Relaxed structures: P63/mmc Ru(10-11) on Pnnm CuSe2(010)

6 cells of Ru(10-11) on 4 of CuSe2(010), with [1-10-1] along [101]; the film is strained by −0.4% and −4.6% in the plane and +1.9% along its normal. The learned potential PET-MAD placed the film on the substrate, for up to three pairs of terminations. DFT then relaxed up to 6 Å on each side of the interface, with the rest of the substrate held and the rest of the film rigid, and the same atoms of each slab alone.

The interface (Cu16Ru72Se32), relaxed in r2SCAN+rVV10:
120
Lattice="3.7371 5.006 0 -11.2114 5.006 0 0 0 38.4" pbc="T T F"
Se -7.483 3.913 7.358
Se -3.746 3.913 7.358
Se -0.009 3.913 7.358
Se -7.483 8.919 7.358
Cu -5.614 2.552 8.27
Cu -1.877 2.552 8.27
Cu 1.86 2.552 8.27
Cu -5.614 7.558 8.27
Se -0.006 0.889 8.632
Se -7.48 5.895 8.632
Se -3.743 5.895 8.632
Se -0.006 5.895 8.632
Se -5.611 3.469 10.551
Se -1.874 3.469 10.551
Se 1.863 3.469 10.551
Se -5.611 8.475 10.551
Cu -0.006 0.02 11.183
Cu -7.481 5.026 11.183
Cu -3.744 5.026 11.183
Cu -0.006 5.026 11.183
Se -1.872 1.563 11.913
Se -9.347 6.569 11.913
Se -5.609 6.569 11.913
Se -1.872 6.569 11.913
Se -3.869 4.139 13.519
Se 0.081 4.002 13.614
Se -7.625 4.125 13.607
Se -7.395 8.944 13.999
Cu -1.901 2.622 14.174
Cu -9.316 7.418 14.23
Cu -5.605 7.372 14.219
Cu -1.87 7.461 14.277
Se 0.102 5.924 15.01
Se -3.751 6.024 14.973
Se -7.505 5.938 15.068
Se 0.216 0.932 15.318
Se -1.73 3.146 16.535
Se -5.92 3.533 16.499
Cu -3.74 4.288 16.643
Cu -0.406 4.944 17.142
Cu -10.234 5.171 17.366
Se -5.291 8.566 18.517
Se -3.782 1.781 18.606
Se 1.027 3.533 18.578
Cu -6.497 2.909 18.655
Se -3.579 5.384 18.773
Se -0.762 0.848 18.946
Se -7.124 5.943 18.956
Ru -0.4 4.912 20.204
Ru -10.336 4.875 20.427
Ru -5.36 4.862 20.386
Ru 0.182 2.427 20.528
Ru -6.037 7.427 20.54
Ru -4.803 2.416 20.628
Ru -2.338 1.734 20.735
Ru -7.866 4.203 20.687
Ru 2.067 4.211 20.713
Ru -2.853 4.232 20.801
Ru -8.532 6.729 20.811
Ru -3.53 6.71 20.848
Ru -0.552 0.846 22.47
Ru -1.168 3.339 22.535
Ru -6.181 3.381 22.545
Ru -6.768 5.856 22.49
Ru -1.796 5.864 22.516
Ru -7.394 8.374 22.488
Ru 0.691 5.186 22.739
Ru -9.252 5.2 22.801
Ru -4.282 5.184 22.826
Ru -3.674 2.692 22.863
Ru 1.316 2.695 22.862
Ru -4.912 7.692 22.86
Ru -1.941 1.817 24.577
Ru -7.574 4.317 24.613
Ru -2.577 4.316 24.616
Ru 2.402 4.325 24.594
Ru -8.167 6.826 24.596
Ru -3.179 6.816 24.599
Ru 0.546 1.138 24.902
Ru -5.08 3.64 24.939
Ru -0.09 3.646 24.929
Ru -5.691 6.143 24.911
Ru -0.702 6.139 24.916
Ru -6.333 8.649 24.925
Ru -3.349 2.776 26.669
Ru 1.634 2.776 26.669
Ru -8.954 5.279 26.669
Ru -3.972 5.279 26.669
Ru 1.011 5.279 26.669
Ru -4.594 7.782 26.669
Ru -0.865 2.1 26.988
Ru -6.471 4.603 26.988
Ru -1.488 4.603 26.988
Ru -7.094 7.106 26.988
Ru -2.111 7.106 26.988
Ru -7.717 9.609 26.988
Ru 0.869 1.238 28.775
Ru -4.737 3.741 28.775
Ru 0.246 3.741 28.775
Ru -5.359 6.244 28.775
Ru -0.377 6.244 28.775
Ru -5.982 8.747 28.775
Ru -2.26 3.061 29.067
Ru -7.866 5.564 29.067
Ru -2.883 5.564 29.067
Ru 2.1 5.564 29.067
Ru -8.489 8.067 29.067
Ru -3.506 8.067 29.067
Ru -0.497 2.213 30.806
Ru -6.103 4.716 30.806
Ru -1.12 4.716 30.806
Ru -6.726 7.219 30.806
Ru -1.743 7.219 30.806
Ru -7.348 9.722 30.806
Ru -3 1.524 31.062
Ru -8.606 4.027 31.062
Ru -3.623 4.027 31.062
Ru 1.36 4.027 31.062
Ru -9.229 6.53 31.062
Ru -4.246 6.53 31.062

The strained slab of P63/mmc Ru(10-11) alone (Ru72), relaxed in r2SCAN+rVV10:
72
Lattice="3.7371 5.006 0 -11.2114 5.006 0 0 0 24" pbc="T T F"
Ru -4.73 2.407 6.73
Ru 0.253 2.407 6.73
Ru -10.335 4.91 6.73
Ru -5.352 4.91 6.73
Ru -0.37 4.91 6.73
Ru -5.975 7.413 6.73
Ru -2.256 1.716 6.997
Ru -7.862 4.219 6.997
Ru -2.879 4.219 6.997
Ru 2.104 4.219 6.997
Ru -8.485 6.722 6.998
Ru -3.502 6.722 6.997
Ru -0.518 0.865 8.719
Ru -6.123 3.368 8.719
Ru -1.14 3.368 8.719
Ru -6.746 5.871 8.719
Ru -1.763 5.871 8.719
Ru -7.369 8.374 8.719
Ru -3.652 2.686 9.006
Ru 1.331 2.686 9.006
Ru -9.258 5.189 9.006
Ru -4.275 5.189 9.006
Ru 0.708 5.189 9.006
Ru -4.898 7.692 9.006
Ru -1.923 1.821 10.806
Ru -7.529 4.324 10.806
Ru -2.546 4.324 10.806
Ru 2.437 4.324 10.806
Ru -8.151 6.827 10.806
Ru -3.169 6.827 10.806
Ru 0.565 1.147 11.128
Ru -5.041 3.65 11.128
Ru -0.058 3.65 11.128
Ru -5.664 6.153 11.128
Ru -0.681 6.153 11.128
Ru -6.287 8.656 11.128
Ru -3.318 2.785 12.874
Ru 1.665 2.785 12.874
Ru -8.924 5.288 12.874
Ru -3.941 5.288 12.874
Ru 1.042 5.288 12.874
Ru -4.564 7.791 12.874
Ru -0.835 2.109 13.193
Ru -6.441 4.612 13.193
Ru -1.458 4.612 13.193
Ru -7.064 7.115 13.193
Ru -2.081 7.115 13.193
Ru -7.686 9.618 13.193
Ru 0.9 1.247 14.98
Ru 0.277 3.75 14.98
Ru -4.706 3.75 14.98
Ru -5.329 6.253 14.98
Ru -0.346 6.253 14.98
Ru -5.952 8.756 14.98
Ru -2.23 3.07 15.273
Ru -7.835 5.573 15.273
Ru -2.852 5.573 15.273
Ru 2.13 5.573 15.273
Ru -8.458 8.076 15.273
Ru -3.475 8.076 15.273
Ru -0.466 2.222 17.011
Ru -6.072 4.725 17.011
Ru -1.089 4.725 17.011
Ru -6.695 7.228 17.011
Ru -1.712 7.228 17.011
Ru -7.318 9.731 17.011
Ru -2.97 1.533 17.267
Ru -8.575 4.036 17.267
Ru -3.593 4.036 17.267
Ru 1.39 4.036 17.267
Ru -9.198 6.539 17.267
Ru -4.215 6.539 17.267
